Relaxed crystal structures

K3Nb3O6(BO3)2 (P31m), relaxed in HSE06:
{"group": "P31m", "cell": {"a": 8.769, "c": 3.975}, "sites": [["K", "3c", 0.4034, 0, 0], ["Nb", "3c", 0.7541, 0, 0.478], ["B", "2b", "1/3", "2/3", 0.5218], ["O", "3c", 0.1791, 0, 0.5159], ["O", "3c", 0.7391, 0, 0.0227], ["O", "6d", 0.1879, 0.6855, 0.5224]]}

KNbB2O6 (Pmn21), relaxed in HSE06:
{"group": "Pmn2_1", "cell": {"a": 7.435, "b": 3.982, "c": 9.298}, "sites": [["K", "2a", 0, 0.4941, 0.63], ["Nb", "2a", 0, 0.1948, 0.0195], ["B", "4b", 0.1653, 0.9847, 0.3085], ["O", "4b", 0.1811, 0.128, 0.1775], ["O", "4b", 0.3097, 0.8541, 0.3768], ["O", "2a", 0, 0.9569, 0.3789], ["O", "2a", 0, 0.6402, 0.0198]]}

KBO2 (Cmc21), relaxed in HSE06:
{"group": "Cmc2_1", "cell": {"a": 3.867, "b": 13.832, "c": 4.401}, "sites": [["K", "4a", 0.5, 0.1644, 0.933], ["B", "4a", 0, 0.052, 0.4046], ["O", "4a", 0, 0.0301, 0.0903], ["O", "4a", 0, 0.1433, 0.4875]]}

KLiB2O4 (Pmn21), relaxed in HSE06:
{"group": "Pmn2_1", "cell": {"a": 3.633, "b": 12.225, "c": 4.373}, "sites": [["K", "2a", 0.5, 0.405, 0.933], ["Li", "2a", 0, 0.0239, 0.4211], ["B", "2a", 0, 0.271, 0.3926], ["B", "2a", 0, 0.1565, 0.8923], ["O", "2a", 0, 0.249, 0.0755], ["O", "2a", 0, 0.1771, 0.5758], ["O", "2a", 0, 0.3741, 0.479], ["O", "2a", 0, 0.0534, 0.9836]]}

KB2AsO6 (Cc), relaxed in HSE06:
{"group": "Cc", "cell": {"a": 10.886, "b": 6.97, "c": 6.944, "beta": 123.83}, "sites": [["K", "4a", 0.598, 0.9832, 0.298], ["As", "4a", 0.0014, 0.9891, 0.9591], ["B", "4a", 0.2729, 0.2005, 0.2093], ["B", "4a", 0.2984, 0.8553, 0.2849], ["O", "4a", 0.0018, 0.923, 0.7072], ["O", "4a", 0.1283, 0.19, 0.0254], ["O", "4a", 0.1558, 0.8177, 0.1207], ["O", "4a", 0.3554, 0.0408, 0.3281], ["O", "4a", 0.3289, 0.3795, 0.27], ["O", "4a", 0.3916, 0.7178, 0.4287]]}

KLiB2O4 (P21), relaxed in HSE06:
{"group": "P2_1", "cell": {"a": 5.746, "b": 4.398, "c": 8.566, "beta": 76.37}, "sites": [["K", "2a", 0.2699, 0.96, 0.6117], ["Li", "2a", 0.0477, 0.4196, 0.8935], ["B", "2a", 0.7797, 0.8944, 0.8126], ["B", "2a", 0.5835, 0.3881, 0.7565], ["O", "2a", 0.9354, -0.0051, 0.8907], ["O", "2a", 0.7623, 0.5767, 0.7904], ["O", "2a", 0.6495, 0.0778, 0.7313], ["O", "2a", 0.3755, 0.4723, 0.7322]]}

KNaB2O4 (Pmn21), relaxed in HSE06:
{"group": "Pmn2_1", "cell": {"a": 3.953, "b": 12.718, "c": 4.434}, "sites": [["K", "2a", 0.5, 0.4065, 0.933], ["Na", "2a", 0, 0.0216, 0.4778], ["B", "2a", 0, 0.2865, 0.4118], ["B", "2a", 0, 0.1762, 0.9107], ["O", "2a", 0, 0.2634, 0.0986], ["O", "2a", 0, 0.1979, 0.5991], ["O", "2a", 0, 0.3856, 0.495], ["O", "2a", 0, 0.0756, 0.9909]]}

KNaB2O4 (P21/m), relaxed in HSE06:
{"group": "P2_1/m", "cell": {"a": 12.73, "b": 3.952, "c": 4.434, "beta": 91.17}, "sites": [["K", "2e", 0.4062, 0.75, 0.2262], ["Na", "2e", 0.0216, 0.25, 0.7459], ["B", "2e", 0.2863, 0.25, 0.6955], ["B", "2e", 0.176, 0.25, 0.1879], ["O", "2e", 0.2631, 0.25, 0.3809], ["O", "2e", 0.1978, 0.25, 0.8776], ["O", "2e", 0.3853, 0.25, 0.7842], ["O", "2e", 0.0755, 0.25, 0.2623]]}

KTaB2O6 (Cc), relaxed in HSE06:
{"group": "Cc", "cell": {"a": 11.846, "b": 7.355, "c": 7.699, "beta": 125.02}, "sites": [["K", "4a", 0.598, 1.0217, 0.298], ["Ta", "4a", 0.0009, 0.9842, 0.975], ["B", "4a", 0.2739, 0.1976, 0.2447], ["B", "4a", 0.3026, 0.8658, 0.3028], ["O", "4a", 0.0008, 0.9626, 0.7352], ["O", "4a", 0.1381, 0.1894, 0.0861], ["O", "4a", 0.169, 0.8264, 0.157], ["O", "4a", 0.3545, 0.042, 0.3373], ["O", "4a", 0.3363, 0.3599, 0.3208], ["O", "4a", 0.3953, 0.7363, 0.4296]]}
